Relaxed crystal structures

K4SiO4 (P21/c), relaxed in r2SCAN:
{"group": "P2_1/c", "cell": {"a": 10.338, "b": 6.404, "c": 10.289, "beta": 112.56}, "sites": [["K", "4e", 0.065, 0.0895, 0.2007], ["K", "4e", 0.1583, 0.6111, 0.0801], ["K", "4e", 0.3699, 0.6701, 0.8894], ["K", "4e", 0.4252, 0.1886, 0.7947], ["Si", "4e", 0.2406, 0.131, 0.9885], ["O", "4e", 0.0887, 0.2325, 0.9708], ["O", "4e", 0.2191, 0.4994, 0.3433], ["O", "4e", 0.3028, 0.5244, 0.628], ["O", "4e", 0.3538, 0.1755, 0.5104]]}

CsKO (F-43m), relaxed in r2SCAN:
{"group": "F-43m", "cell": {"a": 6.796}, "sites": [["O", "4a", 0, 0, 0], ["K", "4c", 0.25, 0.25, 0.25], ["Cs", "4d", 0.75, 0.75, 0.75]]}

KAcO2 (P63/mmc), relaxed in PBEsol:
{"group": "P6_3/mmc", "cell": {"a": 3.814, "c": 12.626}, "sites": [["K", "2d", "1/3", "2/3", 0.75], ["Ac", "2a", 0, 0, 0], ["O", "4f", "1/3", "2/3", 0.0975]]}

RbKO (F-43m), relaxed in PBEsol:
{"group": "F-43m", "cell": {"a": 6.523}, "sites": [["O", "4a", 0, 0, 0], ["K", "4c", 0.25, 0.25, 0.25], ["Rb", "4d", 0.75, 0.75, 0.75]]}

KAcO2 (I41/amd), relaxed in r2SCAN:
{"group": "I4_1/amd", "origin": 1, "cell": {"a": 5.179, "c": 11.74}, "sites": [["Ac", "4a", 0, 0, 0], ["K", "4b", 0, 0, 0.5], ["O", "8e", 0, 0, 0.2132]]}

KAcO2 (C2/c), relaxed in r2SCAN:
{"group": "C2/c", "cell": {"a": 7.523, "b": 14.824, "c": 6.891, "beta": 124.72}, "sites": [["Ac", "4e", 0, 0.0555, 0.25], ["Ac", "4e", 0, 0.318, 0.25], ["K", "4e", 0, 0.5714, 0.25], ["K", "4e", 0, 0.8044, 0.25], ["O", "8f", 0.2409, 0.1864, 0.3034], ["O", "8f", 0.2754, 0.4377, 0.3016]]}
